Relaxed structures: Au(111) on Sb2O3(100) (valentinite structure)

The metal film is strained to fit the substrate, and the learned potential PET-MAD placed it. DFT then relaxed the substrate's upper half and the film's two nearest planes, with the rest of the film rigid.

The substrate's slab alone (48 O and 32 Sb atoms), relaxed in r2SCAN+rVV10:
80
Lattice="0 -10.7791 0 12.3666 -5.3895 0 0 0 29.7291" pbc="T T F"
Sb 4.561 -12.497 5.5
Sb 1.617 -9.803 5.501
Sb 4.561 -7.107 5.5
Sb 1.617 -4.413 5.501
O 5.505 -8.781 6.046
O 0.673 -6.086 6.047
O 5.505 -3.391 6.046
O 0.673 -0.697 6.047
O 3.236 -10.612 6.309
O 2.942 -7.917 6.309
O 3.236 -5.222 6.309
O 2.942 -2.528 6.309
O 5.448 -11.584 7.039
O 0.732 -8.891 7.042
O 5.448 -6.195 7.039
O 0.732 -3.501 7.042
Sb 4.716 -9.78 7.525
Sb 1.462 -7.085 7.527
Sb 4.716 -4.391 7.525
Sb 1.462 -1.696 7.527
Sb 10.789 -14.452 7.853
Sb 7.758 -11.757 7.855
Sb 10.789 -9.063 7.853
Sb 7.758 -6.367 7.855
O 11.65 -12.68 8.399
O 6.896 -9.985 8.401
O 11.65 -7.29 8.399
O 6.896 -4.596 8.401
O 9.285 -13.576 8.913
O 9.261 -10.881 8.916
O 9.285 -8.186 8.913
O 9.261 -5.492 8.916
O 11.642 -15.383 9.392
O 6.905 -12.688 9.393
O 11.642 -9.993 9.392
O 6.905 -7.298 9.393
Sb 10.791 -11.743 9.948
Sb 7.759 -9.048 9.948
Sb 10.791 -6.353 9.948
Sb 7.759 -3.658 9.948
Sb 4.562 -12.509 10.38
Sb 1.618 -9.812 10.378
Sb 4.562 -7.12 10.38
Sb 1.619 -4.423 10.378
O 5.448 -8.861 10.925
O 0.732 -6.166 10.921
O 5.448 -3.472 10.925
O 0.732 -0.776 10.921
O 3.137 -10.684 11.398
O 3.041 -7.989 11.396
O 3.137 -5.295 11.398
O 3.041 -2.599 11.396
O 5.468 -11.59 11.922
O 0.71 -8.893 11.918
O 5.468 -6.2 11.922
O 0.71 -3.503 11.918
Sb 4.641 -9.807 12.475
Sb 1.541 -7.111 12.472
Sb 4.641 -4.418 12.475
Sb 1.541 -1.721 12.472
Sb 10.906 -14.491 12.742
Sb 7.639 -11.798 12.743
Sb 10.906 -9.101 12.742
Sb 7.639 -6.408 12.743
O 11.627 -12.68 13.236
O 6.917 -9.988 13.238
O 11.627 -7.291 13.236
O 6.917 -4.598 13.238
O 9.427 -13.655 13.966
O 9.117 -10.96 13.968
O 9.427 -8.265 13.966
O 9.117 -5.57 13.968
O 11.682 -15.493 14.228
O 6.863 -12.8 14.229
O 11.682 -10.104 14.228
O 6.863 -7.411 14.229
Sb 10.733 -11.772 14.777
Sb 7.813 -9.079 14.778
Sb 10.733 -6.383 14.777
Sb 7.813 -3.689 14.778

The strained film alone (68 Au atoms), relaxed in r2SCAN+rVV10:
68
Lattice="0 -10.7791 0 12.3666 -5.3895 0 0 0 29.7291" pbc="T T F"
Au 11.939 -15.57 17.277
Au 11.212 -12.717 17.277
Au 8.302 -12.082 17.277
Au 5.392 -11.448 17.277
Au 2.483 -10.814 17.277
Au 10.484 -9.863 17.277
Au 7.575 -9.229 17.277
Au 4.665 -8.595 17.277
Au 1.755 -7.961 17.277
Au 9.757 -7.01 17.277
Au 6.847 -6.376 17.277
Au 3.937 -5.742 17.277
Au 1.028 -5.108 17.277
Au 9.03 -4.157 17.277
Au 6.12 -3.523 17.277
Au 3.21 -2.889 17.277
Au 0.3 -2.254 17.277
Au 10.661 -14.344 19.537
Au 7.751 -13.71 19.537
Au 9.933 -11.491 19.537
Au 7.023 -10.857 19.537
Au 4.114 -10.223 19.537
Au 1.204 -9.589 19.537
Au 12.115 -9.272 19.537
Au 9.206 -8.638 19.537
Au 6.296 -8.004 19.537
Au 3.386 -7.37 19.537
Au 0.476 -6.736 19.537
Au 11.388 -6.419 19.537
Au 8.478 -5.785 19.537
Au 5.568 -5.151 19.537
Au 2.659 -4.516 19.537
Au 4.841 -2.297 19.537
Au 1.931 -1.663 19.537
Au 12.291 -13.753 21.762
Au 9.381 -13.119 21.762
Au 6.472 -12.485 21.762
Au 3.562 -11.85 21.762
Au 11.564 -10.899 21.762
Au 8.654 -10.265 21.762
Au 5.744 -9.631 21.762
Au 2.834 -8.997 21.762
Au 10.836 -8.046 21.762
Au 7.926 -7.412 21.762
Au 5.017 -6.778 21.762
Au 2.107 -6.144 21.762
Au 10.109 -5.193 21.762
Au 7.199 -4.559 21.762
Au 4.289 -3.925 21.762
Au 1.379 -3.291 21.762
Au 0.652 -0.437 21.762
Au 11.806 -15.444 24.129
Au 11.079 -12.59 24.129
Au 8.169 -11.956 24.129
Au 5.259 -11.322 24.129
Au 2.349 -10.688 24.129
Au 10.351 -9.737 24.129
Au 7.442 -9.103 24.129
Au 4.532 -8.469 24.129
Au 1.622 -7.835 24.129
Au 9.624 -6.884 24.129
Au 6.714 -6.25 24.129
Au 3.804 -5.616 24.129
Au 0.894 -4.981 24.129
Au 8.896 -4.03 24.129
Au 5.987 -3.396 24.129
Au 3.077 -2.762 24.129
Au 0.167 -2.128 24.129
